Relaxed point defects in Ba4MgTa10O30 (Imm2)

Each is one defect in a periodic cell, named by the atoms that it adds and removes. Nearby atoms may have rearranged, and its site needn't be the most stable one. Unless it was free, the lattice is the bulk crystal's, which may come from another functional.

O in place of one Ba atom (Ba7Mg2O61Ta20, charge -1, atomic moments summing to 0.9 μB), loosely relaxed in r2SCAN:
90
Lattice="3.8953 -5.1102 -7.5992 3.8953 5.1102 -7.5992 11.6858 -5.1102 7.5992" pbc="T T T"
O 7.807 0.373 -12.983
O 7.808 -0.764 -12.253
O 6.177 1.343 -10.821
O 5.901 -1.267 -10.619
O 9.737 -1.285 -10.61
Ta 9.745 -3.193 -10.259
O 7.787 -3.324 -10.244
Ta 5.791 -3.205 -10.239
Ta 13.652 -3.227 -10.247
O 11.708 -3.147 -9.888
Ba 7.795 -0.019 -8.954
O 9.574 -2.564 -8.27
O 6.031 -2.538 -8.272
O 13.795 -2.518 -8.297
O 5.933 2.417 -8.328
Ba 11.677 -5.022 -7.642
O 5.587 -0.014 -7.016
O 10.027 -0.012 -7.008
Ta 5.83 -1.931 -6.475
Ta 9.739 -1.906 -6.474
Ta 13.634 -1.912 -6.467
O 7.805 -1.39 -6.486
O 7.796 1.429 -6.532
Ta 5.828 1.919 -6.492
O 11.686 -2.156 -6.401
O 3.898 -2.128 -6.332
O 3.902 2.049 -6.292
O 13.885 -3.792 -5.961
O 6.17 3.774 -5.962
O 9.472 -3.783 -5.937
O 6.325 -3.708 -5.873
O 17.068 -3.716 -5.897
O 11.68 -5.142 -4.935
Mg 7.78 0.014 -4.912
Ta 6.021 -5.11 -4.565
Ta 9.786 -5.116 -4.561
Ta 13.583 -5.109 -4.537
Ta 17.363 -5.105 -4.55
O 9.487 -1.377 -4.484
O 13.91 -1.387 -4.495
O 6.11 -1.334 -4.487
O 6.165 1.399 -4.488
O 9.431 1.37 -4.49
O 7.837 -5.114 -4.161
O 15.541 -5.104 -4.167
O 5.541 -3.775 -3.205
O 9.944 -6.454 -3.116
O 13.397 -6.455 -3.132
O 9.965 -3.798 -3.124
O 13.383 -3.794 -3.131
Ta 1.93 -1.867 -2.673
Ta 5.822 -1.879 -2.676
Ta 9.767 -1.884 -2.652
Ta 13.67 -8.348 -2.63
Ta 13.685 -1.875 -2.638
O 11.695 1.629 -2.581
O 15.598 -2.259 -2.46
O 3.886 -1.666 -2.509
O 11.704 -1.699 -2.526
O 15.565 -8.041 -2.351
O 7.785 -2.083 -2.389
O 1.776 0.002 -2.054
O 5.939 -0.009 -1.961
O 13.836 -0.022 -2.029
O 9.637 -0.031 -1.938
Ba 15.552 -4.998 -1.5
Ba 7.802 -4.898 -1.493
Ba 11.707 -5.12 -1.315
O 13.458 -7.611 -0.698
O 5.782 -2.687 -0.724
O 9.803 -2.664 -0.707
O 13.55 -2.661 -0.707
Ba 11.804 0.025 -0.178
Ba 3.781 0.068 -0.203
O 9.452 -5.116 0.605
O 13.889 -5.119 0.598
Ta 13.65 -7.045 1.122
O 11.674 -6.508 1.096
O 11.684 -3.67 1.067
Ta 5.845 -3.197 1.129
Ta 13.659 -3.186 1.128
Ta 9.736 -3.187 1.154
O 7.788 -2.997 1.28
O 5.56 -1.323 1.603
O 10.013 -1.319 1.614
O 13.327 -1.335 1.651
Mg 11.702 -5.1 2.669
O 13.354 -6.449 3.098
O 10.064 -3.736 3.109
O 13.307 -3.702 3.111

O in place of one Ba atom (Ba7Mg2O61Ta20, charge -3, atomic moments summing to 0.9 μB), loosely relaxed in r2SCAN:
90
Lattice="3.8953 -5.1102 -7.5992 3.8953 5.1102 -7.5992 11.6858 -5.1102 7.5992" pbc="T T T"
O 7.774 -0.005 -12.47
O 5.939 -1.363 -10.742
O 9.626 -1.344 -10.726
O 5.942 1.356 -10.732
Ta 13.579 -3.201 -10.253
Ta 5.829 -3.222 -10.234
Ta 9.703 -3.192 -10.191
O 11.668 -3.027 -9.817
O 9.516 -2.667 -8.27
O 5.875 -2.507 -8.296
O 13.865 -2.505 -8.293
O 5.848 2.536 -8.283
O 9.672 0.003 -7.767
Ba 3.887 4.956 -7.585
O 5.49 0.002 -6.898
O 11.672 -2.18 -6.573
Ta 5.822 -1.908 -6.469
Ta 13.565 -1.92 -6.499
Ta 9.671 -1.762 -6.547
O 7.753 -1.436 -6.469
O 7.754 1.441 -6.48
Ta 5.828 1.893 -6.457
O 3.859 -2.113 -6.353
O 3.858 2.143 -6.351
O 6.048 -3.787 -5.98
O 13.864 -3.782 -5.958
O 17.26 -3.788 -5.972
O 6.055 3.783 -5.971
O 9.542 -3.709 -5.929
O 10.453 -0.001 -5.921
O 11.699 -5.11 -4.821
Mg 7.686 -0.006 -4.833
Ta 9.725 -5.108 -4.604
Ta 5.814 -5.11 -4.511
Ta 13.652 -5.112 -4.527
Ta 17.544 -5.113 -4.517
O 6.116 -1.39 -4.467
O 13.873 -1.377 -4.511
O 6.117 1.388 -4.468
O 9.271 -1.463 -4.431
O 9.263 1.457 -4.433
O 7.787 -5.102 -4.32
O 15.571 -5.102 -4.234
O 9.904 -6.419 -3.084
O 13.458 -6.442 -3.084
O 5.723 -3.769 -3.123
O 9.91 -3.805 -3.076
O 13.45 -3.785 -3.072
Ta 13.6 -8.342 -2.657
Ta 9.687 -1.915 -2.652
Ta 13.593 -1.887 -2.664
Ta 1.941 -1.895 -2.645
Ta 5.808 -1.919 -2.601
O 3.864 -1.658 -2.599
O 11.657 -1.664 -2.634
O 3.863 1.655 -2.606
O 11.658 1.665 -2.643
O 15.545 -8.219 -2.351
O 15.544 -1.986 -2.355
O 7.772 -2.081 -2.22
O 5.985 0 -1.996
O 1.817 -0.001 -1.92
O 9.586 0 -1.943
O 13.715 -0.001 -1.941
Ba 7.814 -5.123 -1.654
Ba 15.746 -5.131 -1.531
Ba 11.678 -5.134 -1.348
O 13.446 -7.628 -0.703
O 9.954 -2.589 -0.684
O 13.474 -2.562 -0.688
O 5.638 -2.432 -0.664
Ba 3.917 0.003 -0.103
Ba 11.653 0.002 -0.139
Ba 7.737 -0.058 0.024
O 13.9 -5.108 0.537
O 9.454 -5.11 0.564
O 7.778 -2.924 1.041
Ta 13.618 -7.029 1.128
O 11.673 -6.524 1.108
O 11.672 -3.699 1.098
Ta 5.778 -3.35 1.054
Ta 9.674 -3.201 1.107
Ta 13.612 -3.21 1.137
O 9.973 -1.334 1.649
O 13.355 -1.329 1.637
O 5.643 -1.401 1.675
Mg 11.66 -5.118 2.672
O 13.323 -6.471 3.106
O 13.317 -3.758 3.108
O 9.988 -3.742 3.09

O in place of one Mg atom (Ba8MgO61Ta20, charge -2), loosely relaxed in r2SCAN:
90
Lattice="3.8953 -5.1102 -7.5992 3.8953 5.1102 -7.5992 11.6858 -5.1102 7.5992" pbc="T T T"
O 7.803 -0.014 -12.382
O 6.068 -1.314 -10.651
O 6.033 1.344 -10.673
O 9.573 -1.24 -10.554
Ta 13.663 -3.209 -10.27
Ta 5.87 -3.221 -10.184
Ta 9.763 -3.183 -10.203
O 11.727 -3.085 -10.122
O 7.806 -3.387 -9.99
Ba 7.799 0.157 -8.917
O 9.894 -2.637 -8.25
O 13.709 -2.565 -8.263
O 5.837 -2.477 -8.265
O 5.852 2.543 -8.257
Ba 11.688 -4.818 -7.54
Ba 3.918 4.904 -7.523
O 9.956 0.014 -7.052
O 5.669 0.02 -6.992
O 7.838 -1.673 -6.775
O 3.879 -2.096 -6.536
Ta 13.63 -1.886 -6.454
O 7.814 1.681 -6.536
Ta 5.894 -1.9 -6.402
Ta 9.724 -1.857 -6.432
Ta 5.872 1.884 -6.393
O 3.885 2.16 -6.389
O 11.725 -2.099 -6.313
O 6.062 3.839 -5.975
O 9.521 -3.766 -5.907
O 13.919 -3.769 -5.922
O 17.309 -3.799 -5.95
O 6.075 -3.745 -5.888
O 11.719 -5.071 -4.801
Ta 5.862 -5.142 -4.495
Ta 9.765 -5.092 -4.501
Ta 13.663 -5.097 -4.501
Ta 17.529 -5.115 -4.493
O 9.607 -1.448 -4.504
O 13.955 -1.354 -4.474
O 5.191 -1.273 -4.484
O 6.682 -1.31 -4.477
O 9.784 1.495 -4.528
O 5.857 1.564 -4.474
O 7.813 -5.154 -4.217
O 15.599 -5.117 -4.161
O 13.438 -6.44 -3.089
O 9.94 -3.774 -3.061
O 5.697 -3.719 -3.136
O 9.967 -6.406 -3.033
O 13.477 -3.77 -3.05
Ta 9.753 -1.841 -2.663
Ta 13.635 -8.349 -2.637
Ta 1.972 -1.893 -2.576
Ta 5.884 -1.863 -2.587
Ta 13.65 -1.881 -2.631
O 11.718 -1.619 -2.576
O 11.709 1.652 -2.492
O 15.583 -8.115 -2.392
O 7.854 -2.115 -2.269
O 15.582 -1.964 -2.324
O 3.877 -1.708 -2.335
O 6.006 0.014 -1.964
O 1.822 0.028 -1.908
O 9.608 0.013 -1.938
O 13.801 0.022 -1.911
Ba 15.614 -5.429 -1.459
Ba 7.803 -4.866 -1.511
Ba 11.719 -5.084 -1.306
O 13.495 -7.566 -0.702
O 5.787 -2.603 -0.738
O 10.021 -2.605 -0.681
O 13.479 -2.533 -0.648
Ba 3.926 0.026 -0.078
Ba 11.691 -0.022 -0.134
O 9.517 -5.109 0.558
O 13.905 -5.095 0.598
O 11.704 -6.549 1.106
Ta 9.759 -3.175 1.128
O 7.841 -3.033 1.082
Ta 13.672 -7.044 1.15
O 11.711 -3.704 1.175
Ta 5.86 -3.185 1.18
Ta 13.67 -3.211 1.164
O 5.706 -1.283 1.615
O 9.996 -1.317 1.666
O 13.383 -1.33 1.692
Mg 11.725 -5.143 2.719
O 13.393 -6.489 3.136
O 9.99 -3.739 3.118
O 13.418 -3.732 3.155

O in place of one Mg atom (Ba8MgO61Ta20, charge -4), loosely relaxed in r2SCAN:
90
Lattice="3.8953 -5.1102 -7.5992 3.8953 5.1102 -7.5992 11.6858 -5.1102 7.5992" pbc="T T T"
O 7.783 -0.011 -12.344
O 6.026 -1.33 -10.681
O 6.027 1.318 -10.64
O 9.647 -1.243 -10.535
Ta 13.626 -3.239 -10.265
Ta 9.722 -3.15 -10.169
O 11.716 -3.142 -10.108
Ta 5.835 -3.197 -10.038
O 7.789 -3.325 -9.846
Ba 7.796 -0.001 -8.988
O 13.743 -2.576 -8.257
O 5.755 -2.467 -8.271
O 9.969 -2.578 -8.231
O 5.744 2.638 -8.228
Ba 7.769 -5.08 -7.58
Ba 11.663 -4.832 -7.544
O 5.488 0.075 -7.482
Ba 3.94 4.695 -7.492
O 9.824 0.005 -7.02
O 7.841 -1.995 -6.797
O 7.85 2.036 -6.805
O 3.923 -1.911 -6.392
Ta 9.739 -1.881 -6.419
Ta 13.647 -1.9 -6.431
O 11.742 -2.078 -6.324
Ta 5.968 -1.594 -6.317
Ta 5.983 1.661 -6.314
O 3.914 2.042 -6.333
O 17.354 -3.8 -5.965
O 9.609 -3.791 -5.898
O 13.901 -3.798 -5.939
O 6.022 -3.703 -5.877
O 6.041 3.763 -5.855
O 6.888 0.019 -5.683
O 11.727 -5.059 -4.796
Ta 5.846 -5.057 -4.552
Ta 9.751 -5.093 -4.466
Ta 13.628 -5.125 -4.52
Ta 17.52 -5.12 -4.498
O 9.722 -1.443 -4.507
O 13.879 -1.409 -4.452
O 9.671 1.483 -4.515
O 5.612 -1.58 -4.395
O 5.638 1.635 -4.393
O 7.836 -5.093 -4.223
O 15.584 -5.098 -4.213
O 13.384 -6.5 -3.147
O 9.969 -6.435 -3.027
O 5.672 -3.818 -2.985
O 9.984 -3.792 -3.02
O 13.47 -3.826 -3.019
Ta 9.736 -1.854 -2.661
Ta 13.616 -8.395 -2.614
O 7.821 -2.072 -2.585
Ta 5.83 -1.876 -2.569
Ta 13.63 -1.936 -2.575
Ta 1.959 -1.941 -2.472
O 11.706 -1.66 -2.477
O 11.69 1.605 -2.499
O 15.546 -8.137 -2.425
O 15.566 -1.968 -2.41
O 3.893 -1.753 -2.236
O 1.817 0.02 -1.906
O 5.97 0 -1.902
O 9.606 -0.018 -1.911
O 13.797 -0.005 -1.884
Ba 15.442 -5.46 -1.562
Ba 7.75 -4.887 -1.501
Ba 11.713 -5.166 -1.254
O 13.523 -7.558 -0.686
O 6.103 -2.618 -0.681
O 9.805 -2.606 -0.673
O 13.565 -2.537 -0.627
Ba 11.702 -0.022 -0.115
O 9.533 -5.134 0.533
O 13.841 -5.097 0.587
O 11.697 -3.674 1.141
Ta 13.733 -7.024 1.222
O 11.708 -6.555 1.169
Ta 5.864 -3.167 1.172
Ta 9.756 -3.218 1.155
Ta 13.725 -3.254 1.258
O 7.849 -3.148 1.301
O 5.78 -1.269 1.649
O 9.997 -1.342 1.66
O 13.409 -1.335 1.686
Mg 11.749 -5.146 2.771
O 10.017 -3.804 3.138
O 13.43 -6.515 3.156
O 13.404 -3.737 3.167

O in place of one Mg atom (Ba8MgO61Ta20, charge -1, atomic moments summing to 0.8 μB), loosely relaxed in r2SCAN:
90
Lattice="3.8953 -5.1102 -7.5992 3.8953 5.1102 -7.5992 11.6858 -5.1102 7.5992" pbc="T T T"
O 7.808 0.013 -12.401
O 6.069 -1.335 -10.681
O 6.02 1.329 -10.669
O 9.575 -1.231 -10.576
Ta 5.862 -3.249 -10.279
Ta 9.758 -3.163 -10.193
Ta 13.662 -3.204 -10.18
O 11.725 -3.06 -10.074
O 7.801 -3.4 -10.04
Ba 7.809 0.167 -8.928
O 9.836 -2.626 -8.26
O 5.867 -2.496 -8.324
O 5.839 2.525 -8.261
O 13.755 -2.565 -8.247
Ba 7.801 -5.025 -7.667
Ba 11.698 -4.844 -7.52
Ba 3.915 4.991 -7.548
O 5.67 0.027 -7.02
O 9.954 0.012 -7.042
O 7.835 -1.664 -6.764
Ta 5.879 -1.897 -6.574
O 3.896 -2.127 -6.533
O 7.821 1.672 -6.533
O 11.72 -2.093 -6.35
Ta 9.728 -1.859 -6.416
Ta 13.629 -1.881 -6.431
Ta 5.872 1.915 -6.382
O 3.89 2.137 -6.38
O 17.315 -3.8 -5.96
O 6.058 3.859 -5.975
O 9.536 -3.775 -5.91
O 13.903 -3.768 -5.92
O 6.091 -3.698 -5.889
O 11.716 -5.093 -4.795
Ta 5.865 -5.091 -4.503
Ta 9.764 -5.095 -4.499
Ta 13.662 -5.102 -4.51
Ta 17.539 -5.119 -4.513
O 9.602 -1.458 -4.5
O 13.936 -1.351 -4.481
O 6.582 -1.289 -4.466
O 5.231 -1.163 -4.476
O 9.754 1.427 -4.452
O 5.886 1.547 -4.474
O 7.809 -5.133 -4.217
O 15.603 -5.118 -4.196
O 13.465 -6.435 -3.081
O 9.944 -3.783 -3.058
O 13.489 -3.773 -3.058
O 5.683 -3.677 -3.142
O 9.948 -6.418 -3.028
Ta 13.647 -8.342 -2.638
Ta 1.962 -1.899 -2.573
Ta 9.754 -1.853 -2.647
Ta 13.643 -1.875 -2.64
O 11.713 -1.635 -2.562
O 11.718 1.662 -2.501
O 15.601 -8.135 -2.381
Ta 5.876 -1.887 -2.392
O 7.851 -2.12 -2.277
O 15.582 -1.985 -2.349
O 3.878 -1.733 -2.293
O 1.825 0.025 -1.929
O 6.008 0.012 -1.939
O 9.61 0.001 -1.914
O 13.8 0.016 -1.922
Ba 15.606 -5.274 -1.516
Ba 7.825 -4.954 -1.501
Ba 11.712 -5.1 -1.312
O 13.5 -7.598 -0.697
O 5.814 -2.597 -0.665
O 9.974 -2.61 -0.681
O 13.505 -2.559 -0.679
Ba 11.696 -0.01 -0.127
O 9.521 -5.118 0.56
O 13.914 -5.103 0.572
Ta 13.674 -7.037 1.147
O 11.712 -6.545 1.12
O 11.71 -3.689 1.134
Ta 9.75 -3.178 1.128
Ta 13.672 -3.209 1.119
O 7.827 -3.05 1.149
Ta 5.856 -3.24 1.321
O 5.693 -1.319 1.644
O 9.984 -1.315 1.651
O 13.399 -1.335 1.67
Mg 11.72 -5.12 2.696
O 13.432 -6.509 3.127
O 13.393 -3.774 3.106
O 10.023 -3.736 3.114

O in place of one Mg atom (Ba8MgO61Ta20, charge -3, atomic moments summing to 0.9 μB), loosely relaxed in r2SCAN:
90
Lattice="3.8953 -5.1102 -7.5992 3.8953 5.1102 -7.5992 11.6858 -5.1102 7.5992" pbc="T T T"
O 7.795 -0.013 -12.357
O 6.037 -1.327 -10.666
O 9.639 -1.256 -10.561
O 6.029 1.313 -10.635
Ta 13.634 -3.228 -10.252
Ta 5.835 -3.205 -10.062
Ta 9.729 -3.155 -10.15
O 11.714 -3.129 -10.086
O 7.787 -3.344 -9.883
Ba 7.817 0.012 -8.98
O 13.751 -2.568 -8.257
O 5.769 -2.524 -8.257
O 9.9 -2.594 -8.236
O 5.757 2.648 -8.221
Ba 7.775 -5.08 -7.618
Ba 11.661 -4.838 -7.55
Ba 3.926 4.736 -7.512
O 5.624 0.044 -7.423
O 9.896 0.002 -7.02
O 7.831 -1.834 -6.753
O 7.837 1.874 -6.754
O 3.916 -1.926 -6.414
Ta 9.758 -1.867 -6.402
Ta 13.646 -1.896 -6.429
O 3.911 2.038 -6.365
O 11.734 -2.108 -6.341
Ta 5.923 -1.695 -6.32
Ta 5.939 1.725 -6.321
O 17.356 -3.797 -5.953
O 9.563 -3.78 -5.905
O 13.899 -3.794 -5.934
O 6.044 -3.716 -5.896
O 6.055 3.756 -5.877
O 6.881 0.007 -5.485
O 11.717 -5.081 -4.819
Ta 5.851 -5.073 -4.538
Ta 9.748 -5.091 -4.483
Ta 13.63 -5.123 -4.516
Ta 17.522 -5.127 -4.492
O 9.719 -1.437 -4.505
O 13.881 -1.401 -4.457
O 9.676 1.481 -4.509
O 5.629 -1.57 -4.407
O 5.657 1.609 -4.407
O 7.826 -5.102 -4.224
O 15.588 -5.103 -4.207
O 13.399 -6.481 -3.128
O 9.956 -6.427 -3.033
O 5.679 -3.813 -3.015
O 9.979 -3.788 -3.042
O 13.459 -3.816 -3.032
Ta 9.742 -1.85 -2.653
Ta 13.624 -8.38 -2.616
O 7.818 -2.076 -2.56
Ta 13.628 -1.928 -2.581
Ta 1.954 -1.939 -2.492
Ta 5.836 -1.88 -2.547
O 11.704 -1.656 -2.48
O 11.693 1.622 -2.504
O 15.55 -8.115 -2.418
O 15.564 -1.992 -2.4
O 3.889 -1.753 -2.262
O 1.807 0.013 -1.927
O 5.974 -0.003 -1.926
O 9.606 -0.013 -1.91
O 13.803 0.001 -1.901
Ba 15.49 -5.403 -1.525
Ba 7.774 -4.877 -1.508
Ba 11.713 -5.155 -1.27
O 13.514 -7.571 -0.679
O 6.036 -2.619 -0.687
O 9.813 -2.619 -0.682
O 13.55 -2.538 -0.632
Ba 11.711 -0.005 -0.119
O 9.516 -5.131 0.553
O 13.846 -5.099 0.587
O 11.696 -3.676 1.133
Ta 13.705 -7.028 1.207
O 11.705 -6.553 1.163
Ta 13.701 -3.25 1.24
Ta 5.879 -3.181 1.195
Ta 9.758 -3.209 1.156
O 7.845 -3.102 1.285
O 5.722 -1.282 1.636
O 10.005 -1.336 1.654
O 13.417 -1.337 1.688
Mg 11.743 -5.141 2.776
O 10.02 -3.788 3.133
O 13.419 -6.518 3.154
O 13.395 -3.735 3.157

O in place of one Ta atom (Ba8Mg2O61Ta19, charge +1), loosely relaxed in r2SCAN:
90
Lattice="3.8953 -5.1102 -7.5992 3.8953 5.1102 -7.5992 11.6858 -5.1102 7.5992" pbc="T T T"
O 7.84 0.017 -12.387
O 5.991 -1.343 -10.67
O 6.075 1.333 -10.675
O 9.57 -1.041 -10.578
Ta 5.87 -3.262 -10.28
O 7.788 -3.343 -10.166
Ta 9.76 -3.2 -10.19
Ta 13.592 -3.192 -10.241
O 11.702 -2.808 -10.009
Ba 7.831 0.118 -8.898
O 5.911 -2.587 -8.288
O 13.696 -2.469 -8.254
O 9.64 -2.305 -8.31
O 6.057 2.514 -8.274
Ba 3.941 -5.018 -7.569
O 5.546 -0.015 -7.038
O 10.069 -0.031 -6.827
Ta 5.847 -1.957 -6.513
Ta 9.712 -1.936 -6.476
O 7.76 -1.421 -6.538
Ta 5.823 1.806 -6.452
O 3.88 -2.08 -6.389
Ta 13.587 -1.942 -6.426
O 7.756 1.374 -6.413
O 3.891 2.144 -6.413
O 11.667 -2.14 -6.268
O 9.49 -3.823 -6.027
O 17.321 -3.798 -5.957
O 6.157 3.776 -6.001
O 13.884 -3.806 -5.947
O 6.057 -3.741 -5.857
O 11.703 -5.114 -4.823
Mg 7.781 0.034 -4.826
Ta 5.925 -5.252 -4.632
Ta 9.743 -5.089 -4.527
Ta 13.647 -5.124 -4.511
Ta 17.554 -5.137 -4.516
O 6.185 -1.332 -4.512
O 6.047 1.461 -4.489
O 9.268 -1.405 -4.444
O 13.983 -1.406 -4.438
O 9.4 1.319 -4.406
O 15.603 -5.069 -4.207
O 7.784 -4.951 -4.132
O 4.674 -2.631 -3.353
O 6.021 -2.22 -3.385
O 13.478 -6.477 -3.086
O 9.968 -6.411 -3.088
O 13.438 -3.792 -3.054
O 10.034 -3.725 -3.133
O 3.875 -1.56 -2.757
Ta 9.865 -1.832 -2.723
Ta 1.862 -1.945 -2.6
Ta 13.66 -1.913 -2.62
O 11.714 -1.575 -2.593
Ta 13.605 -8.348 -2.5
O 11.676 1.669 -2.494
O 15.589 -8.226 -2.307
O 15.565 -2.068 -2.217
O 1.903 -0.05 -1.972
O 9.529 -0.003 -1.96
O 13.771 -0.024 -1.881
O 6.118 0.289 -1.824
Ba 15.562 -5.385 -1.525
Ba 7.794 -5.269 -1.443
O 8.484 -2.458 -1.373
Ba 11.666 -5.151 -1.305
O 13.519 -7.611 -0.661
O 9.816 -2.616 -0.682
O 13.421 -2.6 -0.679
O 5.65 -2.815 -0.604
Ba 4.089 -0.33 -0.325
Ba 11.679 -0.011 -0.085
Ba 7.788 -0.181 0.078
O 13.87 -5.108 0.612
O 9.439 -5.108 0.699
O 11.672 -6.554 1.09
O 11.628 -3.619 1.074
Ta 13.642 -3.206 1.113
Ta 13.629 -7.021 1.22
Ta 5.862 -3.238 1.156
O 7.808 -2.938 1.339
Ta 9.693 -3.283 1.407
O 5.568 -1.356 1.721
O 10.014 -1.365 1.684
O 13.422 -1.332 1.666
Mg 11.699 -5.153 2.711
O 13.246 -6.53 3.135
O 13.31 -3.77 3.094
O 10.03 -3.818 3.202

O in place of one Ta atom (Ba8Mg2O61Ta19, charge +3), loosely relaxed in r2SCAN:
90
Lattice="3.8953 -5.1102 -7.5992 3.8953 5.1102 -7.5992 11.6858 -5.1102 7.5992" pbc="T T T"
O 7.85 0.074 -12.307
O 6.097 1.349 -10.662
O 5.95 -1.339 -10.648
O 9.596 -1.12 -10.58
O 7.767 -3.329 -10.232
Ta 9.734 -3.244 -10.215
Ta 13.604 -3.212 -10.243
O 11.681 -2.947 -9.967
Ba 7.807 -0.013 -8.908
O 5.981 -2.683 -8.28
O 13.716 -2.47 -8.275
O 9.554 -2.35 -8.286
O 6.171 2.569 -8.321
Ba 3.871 -5.012 -7.539
O 5.573 -0.02 -7.083
O 10.042 -0.049 -6.759
Ta 5.838 -1.979 -6.596
Ta 9.733 -1.945 -6.453
O 7.782 1.445 -6.481
Ta 5.843 1.819 -6.504
O 3.915 2.12 -6.538
O 3.901 -2.071 -6.385
Ta 13.602 -1.946 -6.444
O 7.711 -1.411 -6.433
O 11.662 -2.172 -6.309
O 9.457 -3.811 -5.988
O 13.869 -3.81 -5.958
O 17.345 -3.794 -5.952
O 6.081 3.795 -6.035
O 6.068 -3.674 -5.744
Mg 7.881 0.117 -4.919
O 11.679 -5.14 -4.843
Ta 5.889 -5.276 -4.617
Ta 9.719 -5.116 -4.533
Ta 13.608 -5.129 -4.532
Ta 17.516 -5.11 -4.497
O 13.988 -1.409 -4.459
O 6.081 1.408 -4.53
O 9.436 1.369 -4.452
O 9.241 -1.396 -4.445
O 6.138 -1.258 -4.311
O 15.595 -5.058 -4.233
O 7.769 -5.015 -4.151
O 6.339 -2.166 -3.446
O 9.996 -3.741 -3.161
O 13.488 -6.484 -3.096
O 9.938 -6.439 -3.114
O 13.411 -3.798 -3.076
O 4.09 -1.533 -3.088
Ta 1.938 1.852 -2.762
O 4.853 -2.442 -2.708
Ta 13.582 -1.903 -2.66
Ta 9.826 -1.849 -2.731
Ta 1.736 -1.958 -2.563
O 11.686 -1.588 -2.633
Ta 13.603 -8.346 -2.509
O 11.682 1.652 -2.495
O 15.605 -8.243 -2.293
O 15.533 -2.177 -2.213
O 1.896 -0.07 -2.023
O 9.545 -0.018 -1.985
O 13.787 -0.047 -1.917
O 5.964 0.223 -1.813
Ba 15.51 -5.278 -1.55
Ba 7.787 -5.247 -1.428
Ba 11.639 -5.155 -1.323
O 8.481 -2.451 -1.34
O 13.538 -7.637 -0.66
O 5.819 -3.103 -0.728
O 9.822 -2.643 -0.7
O 13.393 -2.582 -0.71
Ba 3.934 0.019 -0.189
Ba 11.68 -0.022 -0.073
Ba 7.77 -0.075 0.034
O 13.863 -5.112 0.6
O 9.444 -5.121 0.703
O 11.688 -6.573 1.098
O 11.639 -3.613 1.054
Ta 5.889 -3.204 1.13
Ta 13.644 -3.19 1.065
Ta 13.633 -7.015 1.21
Ta 9.704 -3.28 1.401
O 7.81 -2.951 1.351
O 5.561 -1.322 1.578
O 10.006 -1.364 1.668
O 13.499 -1.331 1.679
Mg 11.702 -5.143 2.678
O 13.309 -3.776 3.044
O 13.301 -6.526 3.149
O 10.051 -3.815 3.193

O in place of one Ta atom (Ba8Mg2O61Ta19, charge -1), loosely relaxed in r2SCAN:
90
Lattice="3.8953 -5.1102 -7.5992 3.8953 5.1102 -7.5992 11.6858 -5.1102 7.5992" pbc="T T T"
O 7.768 0.102 -12.399
O 9.539 -1.287 -10.657
O 6.039 -1.378 -10.616
O 6 1.306 -10.577
Ta 9.729 -3.269 -10.172
Ta 13.582 -3.25 -10.245
O 11.664 -3.019 -9.921
Ba 7.757 0.033 -8.828
O 13.814 -2.554 -8.295
O 9.606 -2.464 -8.308
O 5.966 2.768 -8.244
O 6.127 -2.355 -8.105
Ba 3.876 5.038 -7.556
O 5.583 0.284 -7.195
O 10.021 0.03 -6.996
O 6.07 -2.439 -6.794
O 3.772 -2.266 -6.646
Ta 13.634 -1.942 -6.485
O 7.946 -1.264 -6.495
O 7.779 1.584 -6.476
Ta 5.778 1.925 -6.45
O 6.119 -3.737 -6.399
O 11.711 -2.059 -6.406
Ta 9.74 -1.948 -6.45
O 3.855 2.238 -6.266
O 9.517 -3.815 -5.995
O 6.031 3.98 -5.964
O 13.868 -3.796 -5.922
O 17.198 -3.831 -5.895
Mg 7.659 0.03 -4.996
O 11.677 -5.067 -4.752
Ta 9.727 -5.084 -4.477
Ta 13.652 -5.103 -4.461
Ta 17.493 -5.127 -4.466
O 13.885 -1.384 -4.486
O 9.376 1.307 -4.462
O 6.07 1.479 -4.467
Ta 5.802 -5.156 -4.422
O 9.559 -1.468 -4.444
O 7.752 -4.963 -4.252
O 6.313 -1.236 -4.331
O 15.569 -5.098 -4.097
O 13.447 -6.458 -3.061
O 9.841 -6.445 -3.074
O 5.645 -3.733 -3.075
O 9.921 -3.811 -2.977
O 13.444 -3.781 -3.005
Ta 1.922 1.79 -2.764
Ta 5.906 -1.852 -2.705
Ta 13.652 -1.888 -2.659
O 11.659 1.652 -2.676
Ta 13.575 -8.359 -2.593
Ta 1.982 -1.92 -2.594
Ta 9.757 -1.891 -2.618
O 3.912 -1.645 -2.579
O 11.696 -1.663 -2.491
O 3.872 1.692 -2.514
O 15.579 -1.957 -2.358
O 15.629 -8.154 -2.229
O 7.824 -2.108 -2.214
O 1.832 0.039 -1.933
O 6.009 0.038 -1.869
O 9.577 0.002 -1.916
O 13.746 0.009 -1.919
Ba 7.784 -5.005 -1.5
Ba 15.611 -5.495 -1.398
Ba 11.683 -5.19 -1.304
O 13.354 -7.66 -0.701
O 5.745 -2.545 -0.602
O 9.883 -2.529 -0.593
O 13.544 -2.515 -0.649
Ba 3.964 -0.264 -0.146
Ba 11.672 -0.033 -0.1
Ba 7.805 -0.214 0.105
O 9.48 -5.092 0.577
O 13.886 -5.099 0.604
O 11.647 -6.507 1.107
O 11.694 -3.671 1.103
Ta 13.646 -3.209 1.092
Ta 13.685 -7.084 1.192
Ta 5.855 -3.211 1.18
Ta 9.751 -3.219 1.19
O 7.807 -2.994 1.308
O 9.982 -1.33 1.737
O 13.322 -1.364 1.766
O 5.642 -1.337 1.755
Mg 11.674 -5.178 2.68
O 13.375 -6.525 3.113
O 13.313 -3.834 3.095
O 10.098 -3.751 3.161
